Relaxed structures from a DFT study of a Si vacancy near the interface of SiO2 on the polar faces of 4H-SiC

They can include metastable forms and reference structures, such as a clean host or a free molecule. Learned potentials proposed many of the starting structures, and made any amorphous part.

A periodic cell (C91H8O63Si119, charge +3, net moment 1 μB), relaxed in r2SCAN:
281
Lattice="11.0972 0 0 -0.4268 11.089 0 -0.8096 0.6209 25.9901" pbc="T T T"
C 4.046 4.627 0.505
C 4.921 1.632 0.648
C 3.155 7.613 0.596
C 7.963 1.029 0.719
C 0.95 5.276 0.696
C 6.157 6.85 0.686
C 8.277 9.017 0.691
C 10.851 0.099 0.751
C 1.882 2.374 0.755
C 10.008 3.03 0.774
C 7.022 3.873 0.766
C 9.192 6.037 0.777
C 0.185 8.279 0.792
C 5.299 9.807 0.772
C 2.315 10.554 0.751
Si 3.618 2.895 1.238
Si 2.752 5.86 1.171
Si 6.581 2.163 1.343
Si 5.726 5.123 1.288
Si 7.839 7.332 1.349
Si 4.866 8.08 1.316
Si 1.898 8.819 1.334
Si 7.023 10.313 1.263
Si 1.454 0.651 1.375
Si 0.589 3.557 1.384
Si 8.728 4.291 1.383
Si -0.228 6.604 1.446
Si 9.976 9.498 1.372
Si 4.026 11.039 1.356
Si 9.63 1.348 1.493
C 2.748 5.83 3.122
C 6.6 2.133 3.232
C 3.622 2.885 3.166
C 5.73 5.095 3.191
C 7.882 7.302 3.227
C 4.878 8.057 3.206
C 1.909 8.794 3.226
C 7.039 10.297 3.187
C 4.039 11.022 3.239
C 1.472 0.657 3.258
C 9.606 1.373 3.33
C 0.62 3.596 3.26
C 8.737 4.341 3.256
C -0.22 6.557 3.283
C 10.004 9.508 3.255
Si 5.311 3.372 3.846
Si 2.343 4.112 3.823
Si 4.451 6.329 3.824
Si 6.588 8.562 3.835
Si 6.171 0.415 3.867
Si 3.187 1.166 3.861
Si 0.212 1.881 3.926
Si 8.3 2.617 3.894
Si 10.444 4.828 3.893
Si 7.438 5.579 3.856
Si 1.504 7.067 3.854
Si 9.581 7.8 3.894
Si 3.609 9.298 3.866
Si 0.622 10.018 3.882
Si 8.727 10.74 3.903
C 5.327 3.36 5.749
C 2.353 4.106 5.735
C 7.452 5.58 5.748
C 4.465 6.326 5.729
C 1.503 7.058 5.747
C 6.6 8.55 5.736
C 6.182 0.4 5.762
C 3.195 1.154 5.765
C 0.208 1.881 5.802
C 8.307 2.615 5.777
C 10.452 4.834 5.771
C 9.594 7.793 5.773
C 3.618 9.288 5.761
C 0.63 10.015 5.777
C 8.733 10.739 5.786
Si 1.495 0.651 6.414
Si 9.589 1.377 6.405
Si 6.601 2.116 6.398
Si 3.626 2.872 6.396
Si 0.652 3.61 6.389
Si 8.739 4.343 6.381
Si 5.743 5.089 6.368
Si 2.775 5.822 6.384
Si -0.203 6.561 6.376
Si 7.876 7.31 6.37
Si 4.896 8.05 6.378
Si 1.919 8.783 6.394
Si 10.023 9.516 6.41
Si 7.029 10.26 6.409
Si 4.051 11.007 6.404
C 7.877 7.319 8.249
C 1.497 0.656 8.303
C 9.587 1.375 8.285
C 6.603 2.103 8.289
C 3.633 2.868 8.297
C 0.659 3.612 8.269
C 8.745 4.341 8.261
C 5.744 5.09 8.254
C 2.775 5.823 8.278
C -0.194 6.569 8.252
C 4.901 8.05 8.275
C 1.92 8.787 8.281
C 10.024 9.522 8.298
C 7.032 10.261 8.305
C 4.056 11.004 8.305
Si 9.184 6.097 8.825
Si 1.931 2.385 8.94
Si 10.057 3.092 8.868
Si 7.011 3.835 8.863
Si 4.052 4.59 8.932
Si 1.074 5.329 8.919
Si 6.177 6.809 8.892
Si 3.198 7.546 8.913
Si 0.217 8.286 8.913
Si 8.312 9.031 8.924
Si 5.334 9.768 8.949
Si 2.355 10.507 8.933
Si -0.641 11.251 8.927
Si 7.89 0.885 8.965
Si 4.904 1.634 8.967
C 10.072 3.085 10.735
C 7.01 3.823 10.723
C 9.198 6.096 10.681
C 1.935 2.4 10.844
C 4.064 4.596 10.841
C 1.079 5.329 10.826
C 6.177 6.806 10.791
C 3.192 7.548 10.804
C 0.215 8.283 10.803
C 8.323 9.02 10.836
C 2.36 10.512 10.821
C -0.639 11.264 10.816
C 7.901 0.871 10.91
C 4.908 1.635 10.9
C 5.344 9.764 10.864
Si 8.75 4.347 11.121
Si 1.506 0.668 11.43
Si 5.793 5.072 11.419
Si -0.219 6.549 11.411
Si 7.887 7.276 11.351
Si 4.898 8.04 11.45
Si 1.92 8.792 11.435
Si 10.048 9.536 11.419
Si 9.621 1.417 11.478
Si 6.629 2.134 11.511
Si 3.627 2.892 11.532
Si 0.635 3.616 11.477
Si 2.788 5.834 11.473
Si 4.054 10.983 11.52
Si 7.046 10.204 11.556
C 8.806 4.324 12.853
C 8.155 7.009 13.188
C 1.522 0.681 13.281
C 5.851 5.057 13.303
C -0.228 6.516 13.316
C 4.709 7.98 13.301
C 1.894 8.797 13.306
C 10.062 9.569 13.286
C 9.662 1.5 13.432
C 0.616 3.636 13.422
C 2.817 5.849 13.377
C 4.064 10.97 13.439
C 6.66 2.148 13.456
C 3.619 2.918 13.492
C 7.138 10.277 13.536
Si 8.398 2.856 13.937
Si 10.255 4.787 13.892
Si 7.639 5.363 13.892
Si 1.477 7.076 13.93
Si 9.676 7.824 13.857
Si 0.665 10.059 13.919
Si 3.206 1.145 13.993
Si 0.296 1.899 14.016
Si 5.373 3.394 14.027
Si 4.599 6.282 13.97
Si 8.854 10.873 13.966
Si 6.19 0.402 14.089
Si 2.283 4.199 14.086
Si 3.566 9.226 14.077
O 7.206 9.034 14.451
C 8.768 4.373 15.185
H 1.279 7.155 15.37
O 9.428 7.944 15.457
O 2.998 1.037 15.613
O 5.536 3.649 15.645
O 4.845 6.188 15.588
O 0.704 10.238 15.557
O 8.842 10.616 15.6
O 0.475 1.694 15.665
O 1.99 4.512 15.683
O 3.324 8.945 15.676
O 5.605 11.442 15.688
Si 8.326 9.09 15.818
Si 1.568 0.578 16.249
H 8.733 4.419 16.271
Si 5.188 4.934 16.584
Si 2.381 5.161 17.139
O 2.416 6.78 17.123
Si 6.179 0.75 17.246
H 10.429 1.822 17.195
Si 3.063 8.274 17.156
O 7.435 1.764 17.319
O 8.009 8.753 17.327
O 3.862 4.592 17.43
O 6.255 5.317 17.721
O 1.687 0.493 17.839
O 4.855 1.529 17.766
O 4.532 8.186 17.803
O 9.99 1.551 18.01
O 5.964 10.442 18.043
O 2.106 9.177 18.098
Si 8.57 2.188 18.397
O 1.484 4.597 18.355
O 8.679 3.814 18.477
O 8.836 6.518 18.622
Si 8.172 7.992 18.769
Si 5.475 9.067 18.768
Si 1.487 10.409 18.963
Si 4.541 2.245 19.192
O 2.979 2.621 19.327
Si 5.861 5.068 19.326
O 6.634 8.05 19.257
Si 8.668 5.119 19.449
O 5.468 3.513 19.47
O 0.054 10.144 19.614
Si 1.866 3.719 19.685
O 8.087 1.524 19.791
H 4.803 5.955 19.797
O 9.01 8.81 19.854
O 4.676 9.504 20.081
O 0.51 3.014 20.22
O 7.226 5.248 20.176
O 2.447 10.771 20.228
O 4.983 1.161 20.299
O 9.804 4.918 20.577
Si 10.008 9.764 20.673
Si 3.997 10.803 20.728
O 2.417 4.671 20.909
Si 8.625 1.221 21.276
Si -0.552 3.65 21.276
O 9.186 11.023 21.278
O 9.48 2.532 21.728
O 1.034 6.736 21.729
O -0.414 8.976 21.926
O 7.331 0.976 22.244
Si 1.615 5.287 22.176
O 4.471 10.729 22.277
O 0.351 4.283 22.498
Si 0.131 7.677 22.68
Si 5.611 11.554 23.088
O 9.935 6.798 23.177
O 2.475 5.562 23.535
O 5.242 1.597 23.898
O 1.075 8.019 23.974
O 8.819 4.452 24.106
O 4.044 3.706 24.209
O 9.771 2.016 24.308
O 5.067 5.972 24.314
O 3.915 8.158 24.251
O 6.68 8.224 24.282
O 2.425 10.131 24.345
O 8.708 10.355 24.328
O 6.15 10.642 24.307
O 0.001 11.201 24.327
O 2.601 1.59 24.369
Si 9.579 5.869 24.424
Si 3.645 5.187 24.588
Si 4.05 2.216 24.747
Si 2.413 8.561 24.712
Si 5.306 7.502 24.794
Si 7.307 9.662 24.814
Si 1.5 11.314 24.889
Si 9.635 11.604 24.863
Si 8.801 3.1 25.029
O 7.455 2.111 25.33
O -0.112 5.729 25.288
O 8.565 6.76 25.362
H 0.995 3.008 25.649
H 6.244 4.479 25.661
H -0.643 8.847 25.687
H 4.459 10.443 25.669

A periodic cell (C91H8O63Si119, charge +3, net moment 1 μB), relaxed in r2SCAN:
281
Lattice="11.0972 0 0 -0.4268 11.089 0 -0.8096 0.6209 25.9901" pbc="T T T"
C 4.047 4.632 0.497
C 4.922 1.629 0.636
C 3.169 7.626 0.622
C 7.952 1.038 0.718
C 1.875 2.381 0.747
C 0.944 5.28 0.693
C 6.162 6.857 0.694
C 8.278 9.024 0.696
C 2.311 10.561 0.744
C 10.845 0.108 0.751
C 9.998 3.039 0.768
C 7.016 3.882 0.768
C 9.19 6.04 0.773
C 0.184 8.289 0.791
C 5.296 9.813 0.771
Si 3.616 2.896 1.222
Si 2.753 5.867 1.166
Si 6.575 2.169 1.34
Si 5.725 5.13 1.289
Si 4.873 8.088 1.327
Si 1.897 8.828 1.335
Si 7.02 10.322 1.256
Si 4.022 11.043 1.35
Si 1.449 0.659 1.367
Si 0.581 3.561 1.378
Si 8.721 4.296 1.38
Si -0.228 6.614 1.443
Si 7.841 7.342 1.354
Si 9.975 9.507 1.372
Si 9.621 1.356 1.485
C 2.733 5.841 3.117
C 6.582 2.147 3.229
C 3.606 2.896 3.155
C 5.715 5.109 3.189
C 7.871 7.314 3.229
C 4.868 8.069 3.211
C 1.893 8.806 3.225
C 7.024 10.309 3.182
C 4.023 11.034 3.233
C 1.456 0.669 3.252
C 9.589 1.386 3.323
C 0.603 3.608 3.255
C 8.723 4.354 3.253
C -0.235 6.57 3.281
C 9.992 9.521 3.254
Si 3.171 1.177 3.848
Si 5.293 3.383 3.834
Si 2.326 4.122 3.813
Si 7.423 5.59 3.848
Si 4.435 6.34 3.816
Si 1.489 7.078 3.847
Si 6.577 8.573 3.829
Si 6.156 0.427 3.853
Si 0.197 1.892 3.914
Si 8.284 2.629 3.882
Si 10.43 4.84 3.885
Si 9.569 7.811 3.889
Si 3.595 9.309 3.858
Si 0.608 10.03 3.875
Si 8.713 10.752 3.892
C 6.154 0.416 5.75
C 5.295 3.379 5.738
C 2.323 4.123 5.731
C 7.425 5.596 5.742
C 4.435 6.342 5.721
C 1.476 7.074 5.744
C 6.575 8.565 5.73
C 3.167 1.172 5.755
C 0.184 1.899 5.794
C 8.281 2.632 5.769
C 10.426 4.851 5.768
C 9.57 7.809 5.77
C 3.59 9.304 5.754
C 0.605 10.032 5.772
C 8.71 10.757 5.779
Si 1.467 0.669 6.403
Si 9.565 1.398 6.384
Si 6.568 2.136 6.371
Si 3.595 2.89 6.382
Si 0.621 3.628 6.381
Si 8.71 4.362 6.366
Si 5.711 5.108 6.351
Si 2.744 5.84 6.375
Si -0.231 6.579 6.369
Si 7.849 7.328 6.356
Si 4.867 8.066 6.361
Si 1.89 8.8 6.384
Si 9.997 9.534 6.398
Si 7 10.278 6.388
Si 4.02 11.026 6.384
C 5.702 5.112 8.239
C 7.842 7.337 8.238
C 1.459 0.673 8.299
C 9.56 1.399 8.271
C 6.559 2.13 8.261
C 3.591 2.887 8.287
C 0.62 3.631 8.275
C 8.708 4.363 8.255
C 2.736 5.841 8.275
C -0.231 6.587 8.253
C 4.863 8.068 8.259
C 1.882 8.803 8.277
C 9.992 9.541 8.288
C 6.995 10.284 8.285
C 4.013 11.024 8.285
Si 6.968 3.86 8.831
Si 9.145 6.122 8.817
Si 7.856 0.921 8.909
Si 4.86 1.653 8.94
Si 1.891 2.401 8.934
Si 10.012 3.117 8.857
Si 4.01 4.608 8.916
Si 1.034 5.35 8.919
Si 6.14 6.832 8.873
Si 3.16 7.565 8.901
Si 0.179 8.306 8.909
Si 8.279 9.051 8.901
Si 5.287 9.789 8.911
Si 2.313 10.525 8.919
Si -0.679 11.267 8.92
C 6.959 3.857 10.691
C 9.145 6.125 10.68
C 7.862 0.941 10.825
C 1.887 2.41 10.844
C 10.029 3.1 10.758
C 4.012 4.611 10.828
C 1.03 5.346 10.837
C 6.134 6.831 10.773
C 3.148 7.567 10.801
C 0.166 8.299 10.808
C 8.273 9.051 10.808
C 5.285 9.792 10.819
C 2.306 10.527 10.812
C -0.689 11.274 10.819
C 4.858 1.654 10.874
Si 8.682 4.388 11.087
Si 1.454 0.677 11.432
Si 5.735 5.098 11.386
Si -0.272 6.567 11.423
Si 7.836 7.313 11.363
Si 4.864 8.067 11.421
Si 1.873 8.806 11.435
Si 9.988 9.543 11.426
Si 6.989 10.282 11.425
Si 9.568 1.417 11.484
Si 6.579 2.167 11.457
Si 3.58 2.904 11.518
Si 0.598 3.628 11.487
Si 2.744 5.85 11.469
Si 3.998 11.002 11.49
C 8.806 4.259 12.826
C 8.06 7.055 13.194
C 1.463 0.673 13.288
C 5.809 5.061 13.265
C -0.29 6.526 13.335
C 4.676 7.997 13.277
C 1.849 8.798 13.311
C 9.994 9.543 13.307
C 7.05 10.529 13.265
C 6.608 2.188 13.381
C 0.574 3.619 13.437
C 2.776 5.858 13.375
C 3.995 10.982 13.413
C 9.592 1.437 13.459
C 3.573 2.917 13.484
Si 7.589 5.391 13.826
Si 8.349 2.825 13.909
Si 10.223 4.781 13.879
Si 1.424 7.076 13.938
Si 9.578 7.816 13.907
Si 0.603 10.051 13.927
Si 6.111 0.45 14.003
Si 3.144 1.146 13.996
Si 0.233 1.869 14.038
Si 5.327 3.406 13.994
Si 4.567 6.29 13.953
Si 8.735 10.764 13.999
Si 2.249 4.194 14.086
Si 3.53 9.236 14.075
C 8.697 4.373 15.116
H 1.254 7.155 15.384
O 9.418 7.921 15.525
O 6.008 0.503 15.598
O 2.955 1.015 15.622
O 5.533 3.641 15.608
O 4.832 6.178 15.562
O 0.652 10.215 15.567
O 8.724 10.532 15.622
O 0.441 1.664 15.687
O 1.989 4.491 15.686
O 3.344 8.947 15.677
O 7.007 8.539 16.016
H 8.622 4.457 16.201
Si 1.533 0.541 16.276
Si 8.55 9.063 16.308
Si 5.207 4.93 16.552
Si 2.411 5.138 17.134
O 2.476 6.752 17.098
Si 6.267 0.746 17.166
H 10.462 1.815 17.194
Si 3.113 8.248 17.155
O 7.486 1.793 17.298
O 3.895 4.57 17.412
O 6.308 5.299 17.659
O 6.217 10.348 17.733
O 4.577 8.183 17.82
O 9.01 9.025 17.831
O 4.941 1.371 17.855
O 1.238 11.5 17.866
O 10.03 1.513 18.003
O 2.102 9.102 18.077
Si 8.62 2.165 18.401
O 1.513 4.583 18.351
O 8.754 3.789 18.487
Si 5.677 9.067 18.6
O 9.03 6.492 18.695
Si 8.507 8.001 18.994
O 6.89 8.093 19.019
Si 1.51 10.315 18.979
Si 4.596 2.22 19.209
O 3.033 2.62 19.275
Si 5.934 5.049 19.266
O 5.546 3.488 19.395
Si 8.758 5.086 19.47
Si 1.909 3.699 19.673
H 4.878 5.937 19.74
O 0.107 10.017 19.704
O 8.135 1.472 19.784
O 4.995 9.68 19.911
O 7.287 5.249 20.128
O 0.567 2.972 20.218
O 2.573 10.641 20.173
O 4.958 1.227 20.421
O 9.114 8.542 20.375
O 9.851 4.858 20.627
Si 4.117 10.779 20.681
O 2.45 4.66 20.892
Si -0.972 9.704 20.865
Si 8.67 1.173 21.279
Si -0.49 3.589 21.295
O 9.253 10.992 21.306
O 9.532 2.478 21.727
O 1.058 6.714 21.76
O -0.192 9.075 22.142
O 7.367 0.931 22.233
Si 1.653 5.258 22.174
O 4.57 10.599 22.229
O 0.414 4.227 22.509
Si 0.207 7.654 22.762
Si 5.634 11.504 23.065
O 9.962 6.811 23.188
O 2.525 5.516 23.52
O 5.205 1.538 23.824
O 8.809 4.462 24.092
O 1.141 7.895 24.076
O 4.128 3.699 24.225
O 9.743 2.025 24.309
O 5.087 5.986 24.314
O 3.944 8.187 24.271
O 6.699 8.228 24.286
O 2.387 10.116 24.326
O 8.719 10.356 24.331
O 6.166 10.65 24.326
O -0.004 11.242 24.322
O 2.607 1.595 24.362
Si 9.573 5.872 24.422
Si 3.683 5.173 24.59
Si 4.071 2.198 24.729
Si 5.325 7.511 24.805
Si 2.445 8.562 24.752
Si 7.322 9.664 24.824
Si 1.496 11.322 24.881
Si 9.628 11.619 24.867
Si 8.776 3.113 25.025
O 7.418 2.142 25.321
O -0.128 5.709 25.293
O 8.564 6.767 25.362
H 0.981 3.015 25.641
H 6.237 4.487 25.663
H -0.649 8.86 25.685
H 4.454 10.443 25.668

A periodic cell (C91H8O63Si119, charge +4), relaxed in r2SCAN:
281
Lattice="11.0972 0 0 -0.4268 11.089 0 -0.8096 0.6209 25.9901" pbc="T T T"
C 4.042 4.638 0.504
C 4.918 1.642 0.649
C 3.148 7.626 0.586
C 7.958 1.043 0.715
C 0.943 5.285 0.689
C 6.154 6.864 0.685
C 8.275 9.03 0.695
C 2.31 10.57 0.747
C 10.846 0.112 0.752
C 1.877 2.39 0.753
C 10 3.043 0.772
C 7.016 3.887 0.768
C 9.193 6.048 0.769
C 0.182 8.295 0.789
C 5.291 9.821 0.771
Si 3.613 2.911 1.238
Si 2.747 5.878 1.169
Si 6.57 2.18 1.348
Si 5.72 5.14 1.29
Si 4.857 8.096 1.313
Si 1.894 8.836 1.332
Si 7.013 10.329 1.263
Si 1.448 0.668 1.374
Si 0.579 3.571 1.386
Si 8.72 4.307 1.386
Si -0.234 6.626 1.449
Si 7.83 7.351 1.354
Si 9.97 9.515 1.376
Si 4.018 11.055 1.357
Si 9.624 1.364 1.497
C 2.742 5.848 3.121
C 6.596 2.151 3.234
C 3.617 2.903 3.165
C 5.726 5.114 3.192
C 7.879 7.318 3.229
C 4.873 8.074 3.203
C 1.904 8.811 3.225
C 7.034 10.314 3.186
C 4.034 11.039 3.24
C 1.467 0.675 3.256
C 9.6 1.392 3.331
C 0.614 3.615 3.259
C 8.732 4.361 3.257
C -0.225 6.575 3.284
C 10.001 9.525 3.257
Si 5.304 3.394 3.847
Si 2.337 4.132 3.823
Si 4.446 6.348 3.825
Si 6.582 8.58 3.837
Si 6.165 0.435 3.868
Si 3.181 1.186 3.86
Si 0.208 1.9 3.925
Si 8.295 2.639 3.898
Si 10.438 4.848 3.898
Si 7.432 5.598 3.862
Si 1.498 7.087 3.859
Si 9.575 7.82 3.901
Si 3.604 9.316 3.866
Si 0.618 10.038 3.883
Si 8.722 10.759 3.904
C 5.32 3.387 5.75
C 2.347 4.129 5.735
C 4.459 6.347 5.729
C 6.596 8.57 5.738
C 6.177 0.423 5.762
C 3.189 1.178 5.763
C 0.206 1.903 5.798
C 8.303 2.641 5.78
C 10.446 4.856 5.776
C 7.448 5.602 5.755
C 1.495 7.08 5.752
C 9.589 7.814 5.779
C 3.614 9.309 5.762
C 0.625 10.037 5.777
C 8.729 10.762 5.785
Si 1.49 0.675 6.412
Si 9.588 1.403 6.397
Si 6.594 2.145 6.391
Si 3.62 2.896 6.395
Si 0.646 3.632 6.39
Si 8.736 4.369 6.394
Si 5.739 5.116 6.374
Si 2.769 5.844 6.383
Si -0.212 6.581 6.389
Si 7.872 7.331 6.378
Si 4.892 8.068 6.375
Si 1.912 8.805 6.392
Si 10.018 9.539 6.411
Si 7.024 10.283 6.404
Si 4.043 11.032 6.397
C 1.491 0.681 8.302
C 9.59 1.404 8.274
C 6.593 2.14 8.28
C 3.629 2.896 8.297
C 0.655 3.635 8.269
C 8.744 4.374 8.278
C 5.743 5.123 8.264
C 2.772 5.845 8.279
C -0.207 6.59 8.27
C 7.874 7.343 8.26
C 4.899 8.07 8.277
C 1.914 8.811 8.281
C 10.019 9.547 8.3
C 7.026 10.288 8.305
C 4.045 11.033 8.297
Si 7.889 0.932 8.92
Si 1.926 2.411 8.937
Si 10.053 3.12 8.876
Si 7.011 3.87 8.868
Si 4.053 4.616 8.931
Si 1.069 5.35 8.916
Si 9.17 6.13 8.872
Si 6.183 6.84 8.911
Si 3.19 7.572 8.898
Si 0.21 8.31 8.913
Si 8.309 9.05 8.922
Si 5.315 9.793 8.918
Si 2.343 10.534 8.925
Si -0.648 11.279 8.924
Si 4.897 1.663 8.957
C 10.071 3.114 10.743
C 7.01 3.865 10.728
C 9.167 6.15 10.744
C 1.936 2.422 10.845
C 4.071 4.622 10.845
C 1.08 5.345 10.82
C 6.187 6.848 10.831
C 3.172 7.57 10.802
C 0.206 8.307 10.806
C 8.313 9.06 10.837
C 5.314 9.795 10.836
C 2.347 10.537 10.818
C -0.646 11.291 10.817
C 7.903 0.96 10.852
C 4.904 1.662 10.897
Si 8.754 4.373 11.158
Si 1.496 0.694 11.427
Si 5.799 5.105 11.433
Si -0.216 6.563 11.407
Si 4.887 8.064 11.414
Si 1.906 8.818 11.427
Si 10.041 9.565 11.416
Si 7.027 10.29 11.395
Si 9.622 1.443 11.485
Si 6.621 2.184 11.493
Si 3.625 2.918 11.525
Si 0.635 3.632 11.475
Si 2.789 5.846 11.457
Si 7.882 7.343 11.491
Si 4.034 11.013 11.5
C 8.781 4.351 12.886
C 7.102 10.6 13.229
C 1.513 0.699 13.282
C 5.883 5.087 13.322
C -0.174 6.497 13.295
C 4.595 7.969 13.282
C 1.881 8.805 13.304
C 10.064 9.563 13.286
C 6.66 2.19 13.442
C 0.614 3.639 13.423
C 2.837 5.881 13.361
C 4.037 10.989 13.429
C 9.634 1.467 13.474
C 3.624 2.94 13.494
C 8.033 7.271 13.467
Si 9.785 7.784 13.85
Si 10.256 4.786 13.9
Si 7.699 5.419 13.917
Si 1.491 7.072 13.93
Si 0.65 10.089 13.926
Si 3.185 1.173 13.992
Si 0.283 1.896 14.034
Si 8.41 2.883 13.957
Si 5.373 3.429 14.041
Si 4.625 6.267 13.998
Si 8.796 10.781 13.976
Si 6.138 0.452 14.062
Si 2.29 4.198 14.096
Si 3.527 9.268 14.116
O 7.357 8.276 14.391
C 8.794 4.38 15.223
H 1.323 7.15 15.37
O 9.705 7.905 15.477
O 8.556 10.351 15.545
O 3 1.048 15.611
O 4.846 6.207 15.608
O 0.686 10.263 15.561
O 0.482 1.71 15.68
O 5.531 3.665 15.659
O 2.008 4.526 15.683
O 3.326 8.958 15.702
O 5.634 11.383 15.651
Si 8.354 8.749 15.778
Si 1.573 0.594 16.263
H 8.788 4.407 16.309
Si 5.201 4.951 16.609
O 2.4 6.779 17.135
Si 6.218 0.657 17.229
Si 2.384 5.16 17.156
Si 3.067 8.263 17.187
O 7.927 8.408 17.245
O 7.451 1.695 17.303
H 10.49 1.865 17.293
O 3.871 4.611 17.442
O 6.272 5.334 17.739
O 1.711 0.499 17.846
O 4.874 1.394 17.763
O 4.539 8.143 17.819
O 9.992 1.465 18.014
O 6.045 10.341 17.994
O 2.115 9.178 18.112
Si 8.571 2.107 18.403
O 1.495 4.564 18.36
O 8.69 3.728 18.496
O 8.864 6.402 18.687
Si 8.169 7.859 18.768
Si 5.511 9.009 18.774
Si 1.5 10.415 18.975
Si 4.57 2.177 19.16
O 3.017 2.591 19.285
Si 5.881 5.005 19.336
O 6.65 7.989 19.309
O 5.52 3.438 19.366
Si 8.681 5.007 19.498
O 0.064 10.175 19.617
Si 1.898 3.672 19.679
O 9.061 8.777 19.717
O 8.072 1.444 19.789
H 4.812 5.856 19.844
O 4.705 9.5 20.06
O 0.553 2.944 20.211
O 7.233 5.148 20.211
O 2.466 10.757 20.237
O 5.002 1.142 20.316
O 9.815 4.807 20.621
Si 10.005 9.708 20.622
Si 4.017 10.78 20.731
O 2.444 4.613 20.911
Si 8.62 1.138 21.271
Si -0.51 3.545 21.288
O 9.131 10.908 21.266
O 9.532 2.411 21.72
O 1.032 6.662 21.718
O -0.412 8.903 21.859
Si 1.628 5.223 22.175
O 7.33 0.945 22.253
O 4.481 10.688 22.281
O 0.389 4.191 22.507
Si 0.142 7.632 22.648
Si 5.605 11.533 23.091
O 9.937 6.776 23.164
O 2.477 5.531 23.535
O 5.226 1.578 23.888
O 1.087 8.011 23.935
O 8.804 4.457 24.104
O 4.087 3.713 24.222
O 3.916 8.175 24.247
O 9.755 2.025 24.315
O 5.067 5.986 24.314
O 6.688 8.228 24.286
O 2.412 10.142 24.338
O 8.707 10.361 24.331
O 6.142 10.644 24.328
O -0.005 11.218 24.323
O 2.594 1.61 24.371
Si 9.568 5.87 24.417
Si 3.654 5.188 24.586
Si 4.053 2.219 24.743
Si 2.408 8.57 24.692
Si 5.304 7.516 24.789
Si 7.309 9.668 24.817
Si 1.495 11.33 24.882
Si 9.629 11.614 24.862
Si 8.787 3.109 25.029
O 7.435 2.125 25.333
O -0.123 5.751 25.29
O 8.565 6.77 25.362
H 0.988 3.025 25.647
H 6.238 4.491 25.662
H -0.65 8.862 25.683
H 4.45 10.457 25.668
